Relaxed surfaces of InPt3HgAu (C2/m)

Miller indices refer to the conventional cell with roughly a = 9.9 Å, b = 5.7 Å, c = 14.4 Å, beta = 90.2°. A slab's termination, or an adsorbate's site, needn't be the most stable one. Unless it was free, the lattice is the bulk crystal's, which may come from another functional.

A (001) slab (4 Au, 4 Hg, 4 In and 12 Pt atoms), relaxed in r2SCAN:
24
Lattice="5.7948 0 0 2.8987 5.0177 0 0 0 26.0252" pbc="T T F"
Hg 1.104 0.637 6.37
Hg 5.601 3.233 7.122
Au 4.087 0.714 7.311
Au 2.662 3.182 7.311
Pt 4.241 2.448 9.573
Pt 7.1 2.434 9.629
Pt 5.659 4.93 9.629
In 8.611 4.97 9.644
In 2.787 1.609 11.833
Pt 5.672 1.631 11.889
Pt 4.249 4.096 11.889
Pt 7.144 4.124 11.918
Pt 1.362 0.786 14.107
Pt 4.257 0.814 14.137
Pt 2.835 3.279 14.137
In 5.719 3.301 14.192
Pt 7.202 2.476 16.396
Pt 5.746 4.997 16.396
In 8.589 4.957 16.381
Pt 4.266 2.462 16.453
Au 5.844 1.728 18.714
Au 4.42 4.196 18.714
Hg 2.905 1.677 18.903
Hg 7.402 4.273 19.656

A (001) slab with O added as an adsorbate (12 Au, 12 Hg, 12 In, 1 O and 36 Pt atoms), relaxed in r2SCAN with the first 36 atoms held:
73
Lattice="0.0026 10.0354 0 -8.6909 5.0177 0 0 0 26.0252" pbc="T T F"
Hg -7.587 5.655 5.12
Hg -1.792 5.655 5.12
Hg -4.688 10.673 5.12
Hg -0.194 3.233 5.872
Hg -3.09 8.251 5.872
Hg -5.986 13.268 5.872
Au -3.133 3.182 6.061
Au -4.604 5.731 6.061
Au -6.029 8.2 6.061
Au -0.234 8.2 6.061
Au -7.5 10.749 6.061
Au -1.705 10.749 6.061
Pt -1.554 2.448 8.323
Pt -4.45 7.465 8.323
Pt -7.346 12.483 8.323
Pt -5.931 4.93 8.379
Pt -0.136 4.93 8.379
In -2.978 4.97 8.394
Pt -7.386 7.452 8.379
Pt -1.591 7.452 8.379
Pt -3.032 9.948 8.379
In -5.875 9.988 8.394
In -0.08 9.988 8.394
Pt -4.487 12.469 8.379
Pt -0.123 1.631 10.639
Pt -1.546 4.096 10.639
In -5.904 6.626 10.583
Pt -3.019 6.648 10.639
In -0.109 6.626 10.583
Pt -4.442 9.113 10.639
In -3.005 11.644 10.583
Pt -5.915 11.666 10.639
Pt -7.338 14.131 10.639
Pt -4.445 4.124 10.668
Pt -7.341 9.141 10.668
Pt -1.546 9.141 10.668
Pt -2.962 3.281 12.888
In -0.078 3.3 12.941
Pt -7.334 5.801 12.868
Pt -4.445 5.82 12.878
Pt -1.538 5.809 12.858
Pt -5.873 8.293 12.878
In -2.972 8.318 12.943
Pt -0.061 8.307 12.893
Pt -7.329 10.847 12.888
Pt -4.428 10.816 12.858
Pt -1.526 10.845 12.893
In -5.869 13.335 12.941
In -3.016 4.968 15.132
Pt -0.05 4.993 15.142
In -5.895 9.956 15.132
Pt -4.39 12.513 15.142
Pt -1.514 2.471 15.203
Pt -5.866 4.974 15.165
Pt -7.315 7.486 15.165
Pt -4.432 7.476 15.162
Pt -1.481 7.494 15.15
Pt -2.94 10.022 15.15
In -0.1 9.976 15.184
Pt -7.306 12.506 15.203
Au -0.035 1.726 17.523
Au -1.426 4.193 17.455
Au -2.876 6.705 17.472
Au -4.321 9.209 17.472
Au -5.771 11.721 17.455
Au -7.211 14.159 17.523
Hg -5.805 6.683 17.582
Hg -0.012 6.664 17.629
Hg -2.924 11.709 17.629
Hg -4.257 4.255 18.325
Hg -7.133 9.238 18.325
Hg -1.754 9.022 18.604
O -8.594 5.074 18.952

A (001) slab with O added as an adsorbate (12 Au, 12 Hg, 12 In, 1 O and 36 Pt atoms), relaxed in r2SCAN with the first 36 atoms held:
73
Lattice="0.0026 10.0354 0 -8.6909 5.0177 0 0 0 26.0252" pbc="T T F"
Hg -7.587 5.655 5.12
Hg -1.792 5.655 5.12
Hg -4.688 10.673 5.12
Hg -0.194 3.233 5.872
Hg -3.09 8.251 5.872
Hg -5.986 13.268 5.872
Au -3.133 3.182 6.061
Au -4.604 5.731 6.061
Au -6.029 8.2 6.061
Au -0.234 8.2 6.061
Au -7.5 10.749 6.061
Au -1.705 10.749 6.061
Pt -1.554 2.448 8.323
Pt -4.45 7.465 8.323
Pt -7.346 12.483 8.323
Pt -5.931 4.93 8.379
Pt -0.136 4.93 8.379
In -2.978 4.97 8.394
Pt -7.386 7.452 8.379
Pt -1.591 7.452 8.379
Pt -3.032 9.948 8.379
In -5.875 9.988 8.394
In -0.08 9.988 8.394
Pt -4.487 12.469 8.379
Pt -0.123 1.631 10.639
Pt -1.546 4.096 10.639
In -5.904 6.626 10.583
Pt -3.019 6.648 10.639
In -0.109 6.626 10.583
Pt -4.442 9.113 10.639
In -3.005 11.644 10.583
Pt -5.915 11.666 10.639
Pt -7.338 14.131 10.639
Pt -4.445 4.124 10.668
Pt -7.341 9.141 10.668
Pt -1.546 9.141 10.668
Pt -2.96 3.295 12.888
In -0.063 3.283 12.947
Pt -7.325 5.803 12.852
Pt -4.436 5.824 12.895
Pt -1.547 5.806 12.86
Pt -5.862 8.297 12.891
In -2.973 8.309 12.949
Pt -0.077 8.292 12.888
Pt -7.328 10.844 12.866
Pt -4.433 10.821 12.863
Pt -1.544 10.841 12.884
In -5.877 13.347 12.937
Pt -0.045 5.002 15.104
In -5.903 9.96 15.141
In -0.1 9.967 15.106
Pt -4.388 12.526 15.132
Pt -1.541 2.464 15.184
Pt -5.84 4.994 15.172
In -3.003 4.961 15.174
Pt -7.261 7.47 15.177
Pt -4.4 7.467 15.215
Pt -1.487 7.484 15.178
Pt -2.949 10.018 15.152
Pt -7.313 12.467 15.171
Au -1.221 4.142 17.437
Au -4.265 9.2 17.44
Au -7.268 14.198 17.43
Au 0.001 1.631 17.473
Au -2.749 6.714 17.45
Au -5.721 11.737 17.465
Hg -2.845 1.683 17.659
Hg -5.923 6.716 17.695
Hg -8.619 11.655 17.664
Hg -1.365 9.202 18.299
Hg -4.459 3.898 18.481
Hg -7.001 9.316 18.476
O -4.155 5.953 18.886

A (001) slab with O added as an adsorbate (12 Au, 12 Hg, 12 In, 1 O and 36 Pt atoms), relaxed in r2SCAN with the first 36 atoms held:
73
Lattice="0.0026 10.0354 0 -8.6909 5.0177 0 0 0 26.0252" pbc="T T F"
Hg -7.587 5.655 5.12
Hg -1.792 5.655 5.12
Hg -4.688 10.673 5.12
Hg -0.194 3.233 5.872
Hg -3.09 8.251 5.872
Hg -5.986 13.268 5.872
Au -3.133 3.182 6.061
Au -4.604 5.731 6.061
Au -6.029 8.2 6.061
Au -0.234 8.2 6.061
Au -7.5 10.749 6.061
Au -1.705 10.749 6.061
Pt -1.554 2.448 8.323
Pt -4.45 7.465 8.323
Pt -7.346 12.483 8.323
Pt -5.931 4.93 8.379
Pt -0.136 4.93 8.379
In -2.978 4.97 8.394
Pt -7.386 7.452 8.379
Pt -1.591 7.452 8.379
Pt -3.032 9.948 8.379
In -5.875 9.988 8.394
In -0.08 9.988 8.394
Pt -4.487 12.469 8.379
Pt -0.123 1.631 10.639
Pt -1.546 4.096 10.639
In -5.904 6.626 10.583
Pt -3.019 6.648 10.639
In -0.109 6.626 10.583
Pt -4.442 9.113 10.639
In -3.005 11.644 10.583
Pt -5.915 11.666 10.639
Pt -7.338 14.131 10.639
Pt -4.445 4.124 10.668
Pt -7.341 9.141 10.668
Pt -1.546 9.141 10.668
Pt -2.961 3.282 12.891
Pt -7.341 5.808 12.864
Pt -4.427 5.828 12.884
Pt -1.537 5.791 12.864
Pt -5.861 8.299 12.882
In -2.969 8.323 12.931
Pt -0.062 8.304 12.884
Pt -7.33 10.844 12.882
Pt -4.432 10.82 12.851
Pt -1.532 10.848 12.891
In -5.863 13.336 12.931
In -0.082 3.297 12.958
Pt -5.829 4.998 15.124
Pt -1.482 7.505 15.124
In -5.91 9.967 15.144
Pt -2.972 10.002 15.144
Pt -4.411 12.494 15.144
Pt -1.54 2.456 15.21
In -3.01 4.948 15.173
Pt -0.038 5.012 15.154
Pt -7.266 7.496 15.154
Pt -4.396 7.487 15.184
In -0.115 9.972 15.173
Pt -7.301 12.519 15.184
Au -1.536 4.329 17.446
Au -8.606 6.54 17.446
Au -7.051 4.149 17.475
Au -2.828 6.873 17.475
Au -4.34 9.232 17.489
Au -5.761 11.695 17.489
Hg -2.895 1.674 17.593
Hg -5.739 6.684 17.628
Hg -8.668 11.759 17.628
Hg -4.236 4.235 18.501
Hg -1.346 9.267 18.501
Hg -6.89 9.402 18.649
O -0.085 3.295 18.673

A (001) slab with O2H added as an adsorbate (12 Au, 1 H, 12 Hg, 12 In, 2 O and 36 Pt atoms), relaxed in r2SCAN with the first 36 atoms held:
75
Lattice="0.0026 10.0354 0 -8.6909 5.0177 0 0 0 26.0252" pbc="T T F"
Hg -7.587 5.655 5.12
Hg -1.792 5.655 5.12
Hg -4.688 10.673 5.12
Hg -0.194 3.233 5.872
Hg -3.09 8.251 5.872
Hg -5.986 13.268 5.872
Au -3.133 3.182 6.061
Au -4.604 5.731 6.061
Au -6.029 8.2 6.061
Au -0.234 8.2 6.061
Au -7.5 10.749 6.061
Au -1.705 10.749 6.061
Pt -1.554 2.448 8.323
Pt -4.45 7.465 8.323
Pt -7.346 12.483 8.323
Pt -5.931 4.93 8.379
Pt -0.136 4.93 8.379
In -2.978 4.97 8.394
Pt -7.386 7.452 8.379
Pt -1.591 7.452 8.379
Pt -3.032 9.948 8.379
In -5.875 9.988 8.394
In -0.08 9.988 8.394
Pt -4.487 12.469 8.379
Pt -0.123 1.631 10.639
Pt -1.546 4.096 10.639
In -5.904 6.626 10.583
Pt -3.019 6.648 10.639
In -0.109 6.626 10.583
Pt -4.442 9.113 10.639
In -3.005 11.644 10.583
Pt -5.915 11.666 10.639
Pt -7.338 14.131 10.639
Pt -4.445 4.124 10.668
Pt -7.341 9.141 10.668
Pt -1.546 9.141 10.668
Pt -2.967 3.284 12.885
Pt -7.332 5.805 12.857
Pt -4.419 5.822 12.893
Pt -1.536 5.792 12.864
Pt -5.862 8.291 12.889
In -2.979 8.321 12.939
Pt -0.067 8.283 12.874
Pt -7.332 10.838 12.89
Pt -4.442 10.814 12.859
Pt -1.548 10.85 12.888
In -5.87 13.337 12.934
In -0.083 3.296 12.953
Pt -5.82 4.997 15.135
Pt -1.498 7.489 15.132
In -0.111 9.947 15.1
Pt -4.402 12.5 15.132
Pt -1.551 2.459 15.202
In -2.982 4.935 15.193
Pt -0.051 4.993 15.164
Pt -7.296 7.484 15.16
Pt -4.419 7.469 15.202
In -5.921 9.956 15.154
Pt -2.977 10.001 15.157
Pt -7.31 12.516 15.188
Au -0.01 1.559 17.391
Au -1.324 4.11 17.49
Au -7.109 4.204 17.469
Au -2.844 6.807 17.465
Au -4.351 9.249 17.483
Au -5.756 11.786 17.466
Hg -8.666 11.682 17.593
Hg -2.928 1.697 17.652
Hg -5.867 6.787 17.656
Hg -1.335 9.226 18.392
Hg -4.148 4.381 18.501
Hg -6.686 9.505 18.931
O -0.175 4.215 19.515
H -0.313 2.371 19.969
O -0.444 3.184 20.487

A (001) slab (12 Au, 12 Hg, 12 In and 36 Pt atoms), relaxed in r2SCAN with the first 36 atoms held:
72
Lattice="0.0026 10.0354 0 -8.6909 5.0177 0 0 0 26.0252" pbc="T T F"
Hg -7.587 5.655 5.12
Hg -1.792 5.655 5.12
Hg -4.688 10.673 5.12
Hg -0.194 3.233 5.872
Hg -3.09 8.251 5.872
Hg -5.986 13.268 5.872
Au -3.133 3.182 6.061
Au -4.604 5.731 6.061
Au -6.029 8.2 6.061
Au -0.234 8.2 6.061
Au -7.5 10.749 6.061
Au -1.705 10.749 6.061
Pt -1.554 2.448 8.323
Pt -4.45 7.465 8.323
Pt -7.346 12.483 8.323
Pt -5.931 4.93 8.379
Pt -0.136 4.93 8.379
In -2.978 4.97 8.394
Pt -7.386 7.452 8.379
Pt -1.591 7.452 8.379
Pt -3.032 9.948 8.379
In -5.875 9.988 8.394
In -0.08 9.988 8.394
Pt -4.487 12.469 8.379
Pt -0.123 1.631 10.639
Pt -1.546 4.096 10.639
In -5.904 6.626 10.583
Pt -3.019 6.648 10.639
In -0.109 6.626 10.583
Pt -4.442 9.113 10.639
In -3.005 11.644 10.583
Pt -5.915 11.666 10.639
Pt -7.338 14.131 10.639
Pt -4.445 4.124 10.668
Pt -7.341 9.141 10.668
Pt -1.546 9.141 10.668
Pt -2.963 3.278 12.886
In -0.079 3.299 12.942
Pt -7.331 5.803 12.857
Pt -4.436 5.83 12.886
Pt -1.536 5.803 12.857
Pt -5.86 8.296 12.886
In -2.976 8.317 12.942
Pt -0.064 8.296 12.886
Pt -7.332 10.847 12.886
Pt -4.432 10.82 12.857
Pt -1.537 10.848 12.886
In -5.871 13.334 12.942
Pt -5.845 4.995 15.147
In -3 4.958 15.128
Pt -0.052 4.994 15.148
Pt -7.288 7.492 15.147
Pt -1.493 7.493 15.146
In -5.897 9.975 15.128
Pt -2.947 10.013 15.147
In -0.101 9.975 15.128
Pt -4.388 12.51 15.146
Pt -1.535 2.458 15.205
Pt -4.431 7.477 15.204
Pt -7.327 12.494 15.204
Au -7.182 4.195 17.465
Au -1.388 4.193 17.465
Au -8.65 6.737 17.466
Au -2.855 6.737 17.465
Au -4.281 9.213 17.465
Au -5.749 11.758 17.465
Hg -2.895 1.675 17.664
Hg -5.793 6.693 17.659
Hg -8.688 11.708 17.659
Hg -4.206 4.264 18.379
Hg -7.102 9.281 18.376
Hg -1.307 9.278 18.376
